Relaxed structures: amorphous SiO2/HfO2 with an oxide layer of 50% Li and 50% Tc

Each slab has the added oxide between SiO2 below and HfO2 above. Learned potentials melted, quenched and relaxed it. DFT then relaxed only its middle, for up to 12 steps.

A slab (Hf24Li4O112Si24Tc4), relaxed in r2SCAN:
168
Lattice="10.5 0 0 0 10.5 0 0 0 30" pbc="T T F"
O 4.05 3.231 5.318
O 6.595 4.036 5.391
O 1.349 4.02 5.571
O 7.47 6.649 5.581
O 6.12 1.372 5.728
O 5.039 7.69 5.736
O 3.249 5.728 5.801
Si 5.555 2.891 5.903
O 6.96 9.418 5.938
O 9.084 4.483 5.989
Si 2.902 4.169 6.051
Si 7.578 5.099 6.155
Si 6.583 7.89 6.218
O 8.576 0.774 6.409
Si 0.034 3.964 6.555
Si 3.808 7.034 6.565
Si 7.029 0.372 6.664
O 2.605 8.134 6.675
O 0.008 2.388 6.943
O 0.534 10.145 6.907
Si 9.966 0.881 7.219
O 5.448 2.96 7.509
O 2.979 3.756 7.642
Si 1.488 8.949 7.561
O 0.316 5.029 7.747
O 6.995 5.216 7.69
O 6.71 7.757 7.842
O 4.504 6.445 7.939
O 0.514 7.755 8.117
O 6.599 0.377 8.288
Si 6.077 6.374 8.409
Si 4.164 3.02 8.466
O 2.411 9.719 8.646
O 9.461 0.794 8.749
Si 0.559 6.25 8.757
O 3.743 1.508 8.875
Si 7.987 0.167 9.354
Si 2.601 0.59 9.543
O 1.98 5.828 9.548
O 4.286 4.069 9.687
O 8.19 9.181 9.783
O 1.316 1.541 9.884
O 9.923 6.216 9.952
O 6.115 6.382 10.019
Si 3.036 4.871 10.396
Li 8.33 7.568 10.359
O 7.651 1.183 10.582
O 10.182 3.67 10.563
O 4.14 8.197 10.661
O 3.138 0.122 11.009
Si 0.934 2.686 10.989
O 2.241 3.654 11.115
Si 5.016 6.892 11.114
Si 9.961 5.138 11.2
O 3.891 5.782 11.447
Si 3.374 9.186 11.693
Si 7.237 1.074 12.139
O 8.731 5.657 12.187
O 1.957 8.566 12.193
O 5.942 7.405 12.345
O 0.606 2.1 12.438
O 0.554 5.4 12.42
O 5.938 1.853 12.515
O 7.027 9.926 12.496
Li 4.22 1.954 12.588
O 4.4 9.444 12.941
O 10.457 10.18 12.912
O 8.572 1.474 13.022
Si 5.937 8.886 13.004
Si 0.731 8.843 13.226
Si 10.116 1.213 13.386
Si 9.862 6.06 13.374
O 10.165 7.654 13.358
O 3.184 2.274 14.177
O 3.653 7.315 14.628
O 6.376 8.616 14.581
O 1.456 9.014 14.705
O 9.588 5.535 14.845
O 10.453 1.441 14.937
O 6.733 0.934 15.094
O 3.284 4.716 15.497
Tc 7.24 9.9 15.537
O 8.942 9.84 15.612
Tc 3.364 3.048 15.692
Tc 2.779 8.255 15.682
O 4.872 2.619 16.369
O 8.913 3.411 16.407
O 3.829 9.397 16.351
Tc 9.197 5.051 16.709
O 7.823 6.111 16.805
Hf 10.384 0.942 16.922
O 2.147 2.545 16.855
O 2.163 7.192 16.889
O 6.663 9.661 17.1
O 0.268 5.448 17.271
O 1.335 10.224 17.256
Li 5.138 1.137 17.539
O 0.145 2.274 18.325
O 9.041 0.341 18.372
O 8.747 4.777 18.642
O 5.954 4.685 18.734
O 3.606 1.066 18.753
O 3.515 8.03 18.835
O 6.379 0.973 18.915
O 2.918 4.514 18.905
O 8.648 7.929 18.854
O 6.178 8.002 18.874
Hf 2.379 9.805 18.985
Hf 7.164 6.23 19.12
Hf 2.18 6.455 19.107
Hf 2.098 2.59 19.165
Hf 7.387 9.693 19.195
Li 7.025 2.888 19.27
O 1.058 8.321 19.444
O 1.249 0.612 19.982
O 0.505 6.012 20.105
Hf 9.876 1.215 20.171
Hf 4.69 4.487 20.303
Hf 9.868 7.835 20.345
Hf 4.931 1.083 20.418
Hf 9.759 4.425 20.399
Hf 4.812 8.056 20.418
O 0.671 3.059 20.549
O 8.576 2.738 20.7
O 5.788 2.863 20.663
O 5.832 6.248 20.691
O 6.027 9.748 20.732
O 8.869 9.812 20.739
O 3.324 2.708 20.801
O 8.522 6.207 20.823
O 3.275 6.346 20.783
O 3.456 9.763 20.798
O 4.498 1.03 22.483
O 9.746 1.031 22.476
O 4.495 4.526 22.483
O 9.745 4.527 22.478
O 4.493 8.024 22.477
O 9.742 8.026 22.471
O 1.968 1.029 22.677
O 7.215 1.025 22.673
O 1.965 4.527 22.677
O 7.214 4.524 22.676
O 1.961 8.027 22.666
O 7.213 8.026 22.666
Hf 3.082 2.779 22.967
Hf 8.33 2.776 22.96
Hf 3.079 6.279 22.961
Hf 8.329 6.276 22.955
Hf 3.079 9.776 22.959
Hf 8.329 9.776 22.953
Hf 0.492 1.026 24.064
Hf 5.743 1.023 24.068
Hf 0.49 4.527 24.066
Hf 5.742 4.525 24.069
Hf 0.49 8.026 24.058
Hf 5.742 8.024 24.061
O 4.444 2.779 24.447
O 9.693 2.779 24.438
O 4.443 6.279 24.438
O 9.691 6.282 24.434
O 4.445 9.775 24.433
O 9.694 9.777 24.428
O 1.635 2.777 24.491
O 6.887 2.773 24.487
O 1.634 6.279 24.485
O 6.887 6.277 24.483
O 1.636 9.774 24.483
O 6.888 9.772 24.483

A slab (Hf24Li4O112Si24Tc4), relaxed in r2SCAN:
168
Lattice="10.5 0 0 0 10.5 0 0 0 30" pbc="T T F"
O 5.556 5.339 5.316
O 2.915 6.08 5.343
O 4.749 7.971 5.437
O 3.831 10.454 5.356
O 6.627 9.704 5.46
O 1.243 9.675 5.59
Si 4.431 6.442 5.822
O 7.293 3.114 5.868
O 9.223 9.119 5.858
Si 5.069 9.499 5.895
O 1.045 4.351 5.977
O 0.517 7.113 5.975
Si 2.395 0.167 6.154
O 1.891 1.73 6.209
Si 1.555 5.878 6.233
O 9.864 2.401 6.28
Si 6.113 4.17 6.315
Si 0.204 8.68 6.367
Si 7.862 9.688 6.536
Si 0.844 2.901 6.713
Si 8.362 2.306 6.846
O 4.822 3.277 6.787
O 8.015 0.734 7.025
O 4.457 6.346 7.436
O 5.171 9.845 7.495
O 2.683 10.059 7.641
O 6.718 4.893 7.653
O 1.917 5.953 7.814
O 7.599 8.615 7.751
O 0.293 8.938 7.974
O 8.348 3.036 8.317
O 0.941 3.118 8.327
Si 4.509 2.993 8.367
Si 3.371 5.82 8.499
Si 4.021 10.445 8.476
O 3.85 1.557 8.566
Si 7.117 3.914 8.897
O 3.652 4.265 8.916
O 5.892 2.906 9.185
Li 5.104 7.95 9.38
Si 7.969 8.584 9.351
Si 0.386 8.837 9.565
O 7.987 7.024 9.743
O 3.561 6.759 9.799
O 9.343 9.18 9.941
O 4.099 9.706 9.856
Si 0.665 3.196 9.969
O 1.322 10.051 10.034
O 0.902 7.42 10.116
O 6.785 9.361 10.13
O 7.459 4.621 10.277
O 0.888 4.746 10.415
O 1.762 2.154 10.585
O 9.772 2.636 10.682
Si 7.196 6.113 10.816
O 5.667 6.603 10.759
Si 1.49 0.67 11.185
Si 1.105 6.183 11.167
O 8.015 0.724 11.497
Si 4.073 9.928 11.488
Si 4.131 6.789 11.568
Si 6.866 10.095 11.631
O 5.395 0.286 11.803
Si 9.341 1.579 11.898
O 2.564 6.169 11.93
O 4.009 8.4 11.919
O 2.805 0.257 12.019
O 0.153 0.611 12.063
O 7.769 6.175 12.319
O 10.458 6.471 12.258
O 6.925 8.958 12.735
O 4.817 6.352 13.057
Si 9.176 6.362 13.231
O 9.104 2.129 13.375
O 2.071 3.719 13.649
Li 3.111 5.7 13.737
Hf 6.439 7.373 13.936
O 8.728 7.637 14.082
O 9.335 5.091 14.153
O 3.762 1.777 14.407
Tc 2.371 2.572 14.864
O 1.125 1.345 15.081
O 2.395 6.915 15.077
Hf 9.409 2.123 15.344
O 7.021 6.027 15.436
Li 9.152 8.81 15.39
O 5.771 8.251 15.511
O 7.929 3.215 15.884
O 0.103 3.606 15.853
O 0.577 8.964 15.883
Hf 8.722 4.975 16.058
O 5.73 1.258 16.27
Tc 1.33 7.458 16.296
O 2.764 3.427 16.364
O 0.109 6.242 16.545
O 9.369 0.987 17.026
O 8.258 8.546 16.98
Li 0.994 0.415 17.138
Hf 6.592 7.254 17.065
O 3.22 0.873 17.31
Tc 4.856 1.163 17.687
Hf 1.086 3.708 17.691
O 2.17 7.715 17.727
O 8.048 5.907 17.761
O 9.588 3.781 18.153
O 5.15 6.612 18.232
O 0.911 1.975 18.54
O 5.132 2.616 18.627
O 5.449 10.304 18.608
Hf 8.864 8.669 18.779
Hf 9.408 1.709 18.909
O 1.528 5.109 18.882
O 0.323 9.855 18.882
O 9.895 7 19.349
O 7.109 8.165 19.431
Hf 8.787 5.095 19.52
O 8.271 0.011 19.639
O 8.045 2.888 19.871
O 6.959 5.207 20.171
Hf 5.058 6.569 20.17
O 3.077 6.813 20.277
O 2.623 10.366 20.309
Hf 1.188 6.365 20.373
Hf 6.151 3.261 20.515
Hf 6.389 9.958 20.493
Tc 1.001 10.105 20.523
O 0.015 1.06 20.884
O 5.555 1.285 20.93
O 4.769 4.662 20.994
O 10.245 4.962 20.971
O 0.481 8.45 20.986
O 5.151 8.474 21.01
O 1.153 3.078 22.629
O 6.403 3.079 22.627
O 1.155 6.579 22.631
O 6.404 6.58 22.629
O 1.157 10.073 22.634
O 6.405 10.076 22.63
O 3.877 3.087 22.823
O 9.126 3.077 22.822
O 3.875 6.589 22.825
O 9.127 6.582 22.825
O 3.877 10.084 22.825
O 9.128 10.078 22.825
Hf 4.992 1.335 23.111
Hf 10.242 1.329 23.112
Hf 4.992 4.837 23.111
Hf 10.242 4.83 23.112
Hf 4.994 8.336 23.113
Hf 10.246 8.33 23.117
Hf 2.406 3.085 24.213
Hf 7.654 3.078 24.212
Hf 2.406 6.585 24.217
Hf 7.657 6.579 24.214
Hf 2.409 10.083 24.218
Hf 7.658 10.078 24.214
O 1.111 1.335 24.587
O 3.552 1.336 24.636
O 6.359 1.333 24.586
O 8.802 1.328 24.636
O 1.11 4.835 24.587
O 3.553 4.836 24.637
O 6.36 4.833 24.585
O 8.802 4.827 24.635
O 1.115 8.329 24.593
O 3.558 8.337 24.644
O 6.365 8.33 24.587
O 8.807 8.33 24.642

A slab (Hf24Li4O112Si24Tc4), relaxed in r2SCAN:
168
Lattice="10.5 0 0 0 10.5 0 0 0 30" pbc="T T F"
O 7.792 6.409 5.365
O 9.318 0.576 5.478
O 6.5 4.325 5.518
O 5.131 6.697 5.473
O 0.735 9.336 5.502
O 4.4 3.028 5.555
O 9.634 3.344 5.649
O 1.735 3.892 5.74
O 7.236 1.981 5.803
O 2.828 7.731 5.762
Si 6.416 5.857 5.939
O 10.344 5.91 5.856
Si 8.843 1.992 6.138
Si 5.953 2.95 6.12
O 9.013 8.357 6.118
Si 9.833 9.723 6.215
Si 0.259 4.372 6.259
Si 9.035 6.769 6.32
Si 2.049 9.017 6.36
Si 3.193 3.701 6.468
O 2.794 10.474 6.467
Si 3.943 6.858 6.575
O 3.531 5.275 6.949
O 3.059 2.506 7.59
O 6.294 5.914 7.569
O 9.304 1.963 7.707
O 5.747 2.725 7.709
Si 2.815 0.906 7.82
O 4.352 7.884 7.811
O 1.593 8.544 7.842
O 9.842 10.011 7.815
O 0.318 4.396 7.886
O 8.743 6.346 7.893
Si 10.226 0.905 8.541
O 1.346 0.961 8.511
O 3.918 0.04 8.705
Si 7.461 5.685 8.671
O 7.516 4.09 8.988
Si 4.273 8.982 9.028
Si 6.218 3.091 9.214
O 1.469 6.37 9.344
Si 1.611 7.986 9.349
Si 0.624 4.953 9.407
O 5.706 8.907 9.809
O 7.072 6.585 9.93
O 9.73 1.099 10.04
O 4.968 3.788 9.984
O 3.098 8.328 10.003
O 1.433 3.768 10.15
O 0.447 8.825 10.095
O 6.719 1.857 10.173
O 9.867 5.412 10.394
Si 6.861 8.05 10.547
O 2.539 1.217 10.661
O 8.292 8.797 10.674
Si 1.961 2.562 11.166
Si 9.827 8.866 11.257
Si 9.833 1.278 11.62
Si 4.597 3.967 11.586
Li 4.11 7.214 11.637
Si 6.876 1.919 11.806
O 4.335 5.473 11.976
Si 9.88 5.964 11.971
O 6.265 7.714 12.045
O 8.508 2.125 12.135
O 0.553 2.24 12.108
O 3.133 3.312 12.061
O 10.196 7.565 12.123
O 9.88 10.233 12.169
O 5.883 3.128 12.284
O 8.311 5.961 12.5
O 6.58 0.543 12.628
O 0.364 5.085 12.837
Li 2.395 5.118 12.757
O 2.831 7.86 13.105
Li 9.955 3.518 13.186
Si 7.168 6.884 13.168
O 6.217 5.774 13.903
O 7.614 8.118 14.127
Hf 6.711 9.892 14.215
Tc 3.142 8.755 14.526
O 4.852 9.297 14.5
O 7.908 3.8 14.608
O 2.13 10.095 14.647
O 2.821 5.104 14.746
O 5.101 3.48 14.934
Tc 6.453 4.447 15.191
O 7.169 0.367 15.815
O 2.895 7.784 15.869
O 2.087 2.727 16.027
Tc 2.466 4.405 16.234
O 6.353 5.873 16.339
O 4.349 0.983 16.811
O 1.101 5.203 16.854
O 6.742 3.539 16.982
O 0.797 0.041 17.318
Li 9.34 0.309 17.305
Hf 6.272 1.373 17.389
O 3.771 4.588 17.393
Hf 2.502 1.05 17.502
O 9.075 5.745 17.496
O 10.306 3.148 17.842
Hf 7.05 5.327 18.126
O 8.146 1.402 18.495
O 9.148 9.066 18.503
Tc 9.973 4.638 18.55
O 6.466 7.209 18.712
O 1.839 7.792 18.666
O 2.328 2.666 18.779
O 5.95 10.33 18.794
O 5.356 2.336 18.99
Hf 0.608 9.309 19.016
O 2.476 0.124 19.318
Hf 3.995 3.782 19.416
Hf 7.383 9.026 19.355
O 8.534 4.309 19.495
O 5.777 4.904 19.599
O 0.701 5.321 19.571
O 0.06 0.387 20.248
Hf 8.902 1.598 20.381
O 3.477 5.446 20.359
Hf 1.985 6.926 20.391
Hf 1.73 1.601 20.515
Hf 5.321 6.73 20.509
Hf 5.819 1.175 20.562
O 7.525 0.046 20.764
O 0.122 2.79 20.886
O 3.756 7.947 20.883
O 0.477 8.174 20.858
O 3.699 2.489 20.971
O 7.14 2.572 20.979
O 6.913 7.949 20.988
O 1.931 1.493 22.602
O 5.429 1.494 22.602
O 8.93 1.494 22.604
O 1.931 6.744 22.594
O 5.432 6.745 22.594
O 8.933 6.745 22.596
O 1.932 4.02 22.792
O 5.428 4.019 22.79
O 8.93 4.021 22.792
O 1.931 9.271 22.792
O 5.436 9.273 22.791
O 8.934 9.274 22.788
Hf 0.18 2.905 23.083
Hf 3.68 2.902 23.084
Hf 7.179 2.905 23.082
Hf 0.182 8.156 23.078
Hf 3.684 8.157 23.075
Hf 7.184 8.157 23.075
Hf 1.932 0.24 24.186
Hf 5.434 0.24 24.185
Hf 8.933 0.24 24.186
Hf 1.933 5.492 24.18
Hf 5.431 5.493 24.178
Hf 8.931 5.493 24.18
O 3.68 6.785 24.547
O 7.182 6.788 24.549
O 0.183 1.535 24.558
O 3.679 1.533 24.56
O 7.177 1.537 24.558
O 0.18 4.345 24.607
O 3.682 4.343 24.609
O 7.179 4.347 24.604
O 0.184 6.786 24.552
O 0.18 9.592 24.61
O 3.684 9.591 24.605
O 7.186 9.593 24.607

A slab (Hf24Li4O112Si24Tc4), relaxed in r2SCAN:
168
Lattice="10.5 0 0 0 10.5 0 0 0 30" pbc="T T F"
O 3.676 7.601 5.287
O 3.082 10.198 5.421
O 5.307 5.463 5.502
O 2.122 2.226 5.584
O 2.661 4.949 5.577
O 0.123 4.007 5.779
O 5.762 9.239 5.794
Si 3.829 6.07 5.884
O 0.396 0.261 6.012
O 7.866 4.524 6.036
O 7.292 7.121 6.027
Si 4.127 9.036 5.966
O 8.884 2.026 6.137
Si 1.704 3.715 6.14
O 8.358 9.813 6.091
Si 1.979 0.696 6.16
Si 6.698 5.622 6.383
Si 9.169 3.607 6.461
Si 7.172 8.71 6.46
Si 9.377 0.523 6.589
O 3.804 6.419 7.467
O 4.008 9.13 7.583
O 1.901 3.538 7.743
O 2.336 0.606 7.754
O 6.119 5.39 7.935
O 9.402 3.874 8.046
O 7.287 8.563 8.094
O 9.405 0.626 8.216
O 8.967 6.445 8.33
Li 5.413 2.499 8.388
Si 3.455 10.267 8.578
Si 4.685 5.792 8.658
O 7.024 2.443 9.01
Si 9.754 5.168 8.951
O 0.86 5.498 9.003
Si 8.414 7.812 9.004
O 4.608 0.813 9.101
O 3.714 4.541 9.123
Si 2.063 4.362 9.186
O 9.597 8.866 9.416
O 2.727 9.362 9.703
Si 9.469 10.478 9.669
O 4.807 6.63 10.022
O 0.294 0.6 10.384
Si 7.286 1.842 10.425
O 7.622 7.592 10.364
O 8.13 0.412 10.469
O 9.356 4.873 10.468
Si 4.519 0.893 10.78
O 1.86 3.88 10.758
O 2.946 1.391 10.862
O 5.829 1.647 11.226
Si 3.059 9.129 11.273
Si 1.485 0.847 11.421
O 7.012 5.315 11.408
O 8.114 2.782 11.472
O 4.468 9.919 11.455
Si 8.305 4.358 11.596
Si 4.486 6.687 11.649
Si 7.184 6.901 11.717
O 3.135 7.608 11.746
O 1.826 9.867 12.05
O 5.773 7.472 12.245
Si 2.007 3.432 12.354
O 1.103 2.03 12.46
O 4.221 5.379 12.487
O 8.331 7.142 12.828
O 3.461 3.11 12.965
O 8.986 4.694 13.027
O 6.09 3.602 13.441
O 1.299 4.451 13.439
Si 4.644 4.156 13.577
O 5.686 0.428 13.775
Li 6.872 2.055 13.882
Li 1.554 8.623 13.909
O 9.015 1.548 13.96
O 3.384 9.271 14.141
Tc 8.99 6.115 14.274
O 0.683 10.363 14.274
O 10.182 7.314 14.527
Tc 4.447 10.438 14.839
Tc 10.342 1.181 14.908
Si 0.912 4.3 15.017
O 4.327 4.61 15.113
O 7.645 6.234 15.236
O 3.547 1.271 15.332
O 0.848 2.633 15.305
O 9.863 4.796 15.277
O 7.052 1.635 16.049
O 1.693 5.081 16.139
O 5.155 9.661 16.226
O 9.755 0.541 16.381
O 3.749 7.089 16.808
Hf 4.293 5.278 17.005
O 8.209 8.114 16.97
O 0.539 7.561 17.265
Hf 9.849 9.037 17.597
Tc 7.209 1.725 17.752
Hf 4.018 8.776 17.83
Hf 0.802 5.689 17.998
O 3.2 0.03 18.107
O 8.177 3.106 18.145
O 3.039 4.55 18.297
O 5.92 5.566 18.349
O 8.012 0.323 18.411
O 5.69 1.931 18.453
Hf 7.77 7.031 18.547
O 0.457 3.763 18.599
Li 0.452 1.871 18.739
O 9.258 5.691 18.672
O 5.776 8.626 18.692
O 0.342 10.458 18.766
O 2.54 8.356 19.176
O 9.094 8.486 19.327
O 1.595 6.018 19.82
Hf 2.224 10.451 19.843
O 2.11 1.908 19.892
Hf 9.33 3.81 20.016
O 9.44 1.842 20.141
Hf 2.252 3.839 20.079
O 6.96 7.005 20.437
Hf 9.353 10.371 20.448
Hf 5.765 5.306 20.469
O 4.413 6.939 20.731
Hf 5.806 8.66 20.653
O 7.478 4.283 20.859
Hf 2.538 7.391 20.887
O 4.067 4.253 20.957
O 3.892 9.483 21.001
O 7.484 9.706 21.031
O 0.488 4.094 21.092
O 0.667 9.53 21.058
O 2.295 0.444 22.669
O 5.795 0.446 22.664
O 9.286 0.446 22.666
O 2.297 5.695 22.674
O 5.8 5.698 22.676
O 9.289 5.696 22.677
O 2.3 3.166 22.863
O 5.796 3.169 22.868
O 9.295 3.17 22.866
O 2.299 8.416 22.865
O 5.801 8.416 22.868
O 9.297 8.416 22.865
Hf 4.05 9.53 23.149
Hf 7.548 9.532 23.149
Hf 0.548 4.283 23.154
Hf 4.048 4.283 23.156
Hf 7.546 4.286 23.159
Hf 0.547 9.531 23.151
Hf 2.297 1.694 24.253
Hf 5.796 1.692 24.252
Hf 9.294 1.695 24.252
Hf 2.299 6.946 24.257
Hf 5.8 6.945 24.262
Hf 9.297 6.947 24.261
O 0.54 0.399 24.622
O 4.05 0.396 24.622
O 7.543 0.399 24.623
O 0.549 5.649 24.629
O 4.048 5.649 24.631
O 7.545 5.649 24.64
O 0.548 2.839 24.675
O 4.045 2.838 24.682
O 7.546 2.841 24.682
O 0.548 8.092 24.68
O 4.049 8.091 24.68
O 7.551 8.094 24.684

A slab (Hf24Li4O112Si24Tc4), relaxed in r2SCAN:
168
Lattice="10.5 0 0 0 10.5 0 0 0 30" pbc="T T F"
O 2.317 4.683 5.183
O 10.159 4.002 5.346
O 4.77 3.497 5.377
O 4.715 6.122 5.454
O 7.372 3.883 5.736
Si 3.841 4.795 5.776
O 1.594 2.268 5.957
Si 1.159 3.825 5.972
O 6.919 7.622 5.988
O 6.469 1.469 6.209
O 2.811 0.039 6.329
Si 6.066 3.047 6.26
Si 8.874 3.632 6.297
O 8.157 9.908 6.33
Si 5.41 7.195 6.464
O 4.389 8.449 6.532
O 8.982 2.022 6.591
O 9.612 7.793 6.744
Si 7.846 0.887 6.886
Si 8.081 8.376 6.871
Si 2.26 1.358 7.106
Si 3.17 9.232 7.223
O 3.602 4.779 7.375
O 1.856 8.238 7.389
O 1.033 4.197 7.559
O 8.996 4.578 7.62
O 5.712 3.369 7.832
O 3.384 2.216 7.918
Si 0.318 7.854 7.865
O 5.585 6.609 7.979
O 1.217 0.791 8.209
Si 4.162 3.597 8.317
O 7.567 8.204 8.431
O 7.768 0.681 8.472
Si 10.361 4.846 8.473
O 0.245 6.421 8.639
O 3.718 9.927 8.599
O 10.392 9.069 8.841
Si 6.398 7.361 9.236
Si 0.448 0.013 9.357
O 9.965 1.247 9.732
O 5.704 0.826 9.855
Si 7.29 1.05 9.936
O 3.964 4.029 9.854
O 10.148 3.967 9.882
Li 6.962 4.507 9.858
O 5.494 8.588 9.933
Si 4.719 10.002 9.874
O 7.816 2.634 10.163
O 6.855 6.246 10.228
Si 9.467 2.589 10.47
O 1.325 10.115 10.634
O 7.989 0.179 11.111
O 3.869 10.415 11.18
Si 3.426 4.087 11.392
O 2.946 2.558 11.735
O 2.418 5.362 11.704
O 9.561 2.122 12.04
Si 1.255 9.682 12.193
Si 3.453 1.057 12.265
O 4.741 4.446 12.278
O 1.805 8.111 12.295
Si 8.96 0.593 12.389
O 10.184 10.012 12.608
Si 2.384 6.631 12.794
O 2.207 0.263 12.988
O 4.75 1.349 13.185
O 7.089 5.117 13.192
O 3.929 6.711 13.42
O 7.907 0.64 13.605
Tc 5.533 5.241 13.763
O 1.39 6.22 14.032
O 5.464 9.197 14.235
Hf 6.066 0.476 14.359
O 5.288 3.949 14.814
O 5.827 6.516 15.005
Hf 4.386 7.962 15.331
O 2.423 8.274 15.337
Si 1.782 6.787 15.514
O 4.497 0.663 15.845
O 9.874 10.103 15.79
O 3.114 5.969 16.035
O 7.191 0.407 16.208
O 2.858 2.93 16.152
O 7.98 8.214 16.307
O 0.602 6.661 16.607
O 1.925 0.532 16.678
Tc 8.484 9.797 16.658
Tc 3.348 1.374 16.921
Li 6.62 6.859 16.902
O 5.076 8.397 17.164
Hf 3.522 4.491 17.393
O 5.299 5.395 17.404
O 9.983 1.926 17.579
O 4.689 2.69 17.725
Si 0.791 6.476 18.233
O 1.783 5.139 18.401
O 8.781 9.941 18.362
O 3.748 0.554 18.553
O 1.997 2.576 18.631
O 9.868 6.745 18.94
O 6.965 7.17 18.947
O 1.733 7.673 18.85
Tc 0.308 1.942 19.024
Hf 5.473 8.762 19.078
O 6.365 0.163 19.199
O 0.975 0.277 19.243
O 6.97 3.647 19.297
Hf 5.819 5.38 19.299
Hf 5.48 1.992 19.488
O 4.081 4.319 19.572
Li 0.276 8.933 19.579
O 0.021 3.593 19.763
O 4.53 6.954 19.848
O 9.289 1.566 20.212
O 3.955 9.237 20.345
Hf 2.351 3.761 20.481
Hf 8.463 7.065 20.473
Hf 2.686 0.306 20.564
Hf 2.692 7.449 20.574
Hf 7.981 10.452 20.585
O 3.975 1.944 20.736
Hf 8.464 3.534 20.692
O 9.244 8.925 20.704
O 9.177 5.311 20.989
O 6.666 8.825 21.025
O 6.904 1.895 21.115
O 1.448 1.974 21.115
O 1.84 5.59 21.093
O 6.655 5.682 21.142
O 1.574 9.052 21.14
Li 5.68 7.248 21.226
O 2.748 0.224 22.733
O 7.999 0.217 22.741
O 2.746 3.726 22.737
O 7.997 3.723 22.74
O 2.741 7.233 22.735
O 7.993 7.222 22.739
O 0.222 0.225 22.928
O 5.473 0.224 22.933
O 0.22 3.726 22.929
O 5.473 3.724 22.934
O 0.217 7.226 22.928
O 5.468 7.224 22.931
Hf 1.338 1.975 23.218
Hf 6.588 1.973 23.227
Hf 1.335 5.478 23.219
Hf 6.585 5.476 23.225
Hf 1.337 8.976 23.217
Hf 6.586 8.974 23.224
Hf 4.001 0.223 24.318
Hf 9.256 0.221 24.32
Hf 4.001 3.723 24.321
Hf 9.253 3.723 24.322
Hf 3.998 7.225 24.319
Hf 9.251 7.224 24.321
O 2.709 1.976 24.69
O 5.149 1.973 24.747
O 7.962 1.976 24.696
O 10.402 1.973 24.741
O 2.706 5.479 24.69
O 5.146 5.475 24.747
O 7.959 5.476 24.695
O 10.399 5.475 24.744
O 2.708 8.98 24.691
O 5.149 8.972 24.746
O 7.959 8.973 24.697
O 10.401 8.974 24.744
